Relaxed crystal structures

La2Ta2O7Br2 (C2/m), relaxed in HSE06:
{"group": "C2/m", "cell": {"a": 15.803, "b": 3.961, "c": 7.007, "beta": 112.85}, "sites": [["La", "4i", 0.3131, 0, 0.3475], ["Ta", "4i", 0.033, 0, 0.2948], ["O", "2a", 0, 0, 0], ["O", "4i", 0.0766, 0, 0.6469], ["O", "4i", 0.1689, 0, 0.4263], ["O", "4i", 0.4571, 0, 0.6691], ["Br", "4i", 0.3267, 0, 0.9322]]}

Ba2Mo2O7Br2 (C2/m), relaxed in HSE06:
{"group": "C2/m", "cell": {"a": 21.155, "b": 3.887, "c": 6.609, "beta": 110.21}, "sites": [["Ba", "4i", 0.3426, 0, 0.3266], ["Mo", "4i", 0.0272, 0, 0.3003], ["O", "2a", 0, 0, 0], ["O", "4i", 0.0541, 0, 0.6358], ["O", "4i", 0.1147, 0, 0.3838], ["O", "4i", 0.4755, 0, 0.6998], ["Br", "4i", 0.2869, 0, 0.7996]]}

Tl2Ba3O5Br2 (I4/mmm), relaxed in HSE06:
{"group": "I4/mmm", "cell": {"a": 4.373, "c": 26.421}, "sites": [["Ba", "2b", 0, 0, 0.5], ["Ba", "4e", 0, 0, 0.3459], ["Tl", "4e", 0, 0, 0.0814], ["O", "2a", 0, 0, 0], ["O", "8g", 0, 0.5, 0.0918], ["Br", "4e", 0, 0, 0.2041]]}

Ba2Pd3O4Br2 (I4/mmm), relaxed in HSE06:
{"group": "I4/mmm", "cell": {"a": 5.73, "c": 14.9}, "sites": [["Ba", "4e", 0, 0, 0.3671], ["Pd", "2a", 0, 0, 0], ["Pd", "4c", 0, 0.5, 0], ["O", "8h", 0.2504, 0.2504, 0], ["Br", "4d", 0, 0.5, 0.25]]}

Ba3Pd2O4Br2 (I4/mmm), relaxed in HSE06:
{"group": "I4/mmm", "cell": {"a": 4.108, "c": 26.962}, "sites": [["Ba", "2b", 0, 0, 0.5], ["Ba", "4e", 0, 0, 0.3604], ["Pd", "4e", 0, 0, 0.0659], ["O", "8g", 0, 0.5, 0.0715], ["Br", "4e", 0, 0, 0.1962]]}

TlBaO2Br (Cmcm), relaxed in HSE06:
{"group": "Cmcm", "cell": {"a": 4.158, "b": 21.786, "c": 4.712}, "sites": [["Tl", "4c", 0, 0.049, 0.25], ["O", "4c", 0, 0.9466, 0.25], ["O", "4c", 0, 0.5781, 0.25], ["Ba", "4c", 0, 0.3635, 0.25], ["Br", "4c", 0, 0.1967, 0.25]]}

Ba3Cd2O4Br2 (I4/mmm), relaxed in HSE06:
{"group": "I4/mmm", "cell": {"a": 4.437, "c": 24.167}, "sites": [["Ba", "2b", 0, 0, 0.5], ["Ba", "4e", 0, 0, 0.3545], ["Cd", "4e", 0, 0, 0.0789], ["O", "8g", 0, 0.5, 0.0759], ["Br", "4e", 0, 0, 0.2012]]}

BaBiO2Br (Cmcm), relaxed in HSE06:
{"group": "Cmcm", "cell": {"a": 5.988, "b": 13.657, "c": 5.752}, "sites": [["Bi", "4c", 0, 0.0716, 0.25], ["Ba", "4c", 0, 0.3901, 0.25], ["Br", "4c", 0, 0.7464, 0.25], ["O", "8e", 0.2227, 0, 0]]}

TlBaO2Br (Cmcm), relaxed in HSE06:
{"group": "Cmcm", "cell": {"a": 6.258, "b": 12.859, "c": 6.229}, "sites": [["Tl", "4c", 0, 0.013, 0.25], ["Ba", "4c", 0, 0.3864, 0.25], ["Br", "4c", 0, 0.7619, 0.25], ["O", "8e", 0.2383, 0, 0]]}

TlBaO2Br (C2/m), relaxed in HSE06:
{"group": "C2/m", "cell": {"a": 14.151, "b": 4.304, "c": 8.402, "beta": 84.51}, "sites": [["Tl", "4i", 0.2811, 0, 0.8556], ["O", "4i", 0.3027, 0, 0.0877], ["O", "4i", 0.2392, 0, 0.6358], ["Ba", "4i", 0.3635, 0, 0.3833], ["Br", "4i", 1.0567, 0, 0.2911]]}

TlBaO2Br (C2/m), relaxed in r2SCAN:
{"group": "C2/m", "cell": {"a": 11.505, "b": 4.464, "c": 9.66, "beta": 101.74}, "sites": [["Tl", "4i", 0.1375, 0, 0.4744], ["Ba", "4i", 0.3937, 0, 0.216], ["Br", "4i", 0.3341, 0, 0.8591], ["O", "4i", 0.0352, 0, 0.6561], ["O", "4i", 0.3193, 0, 0.4584]]}
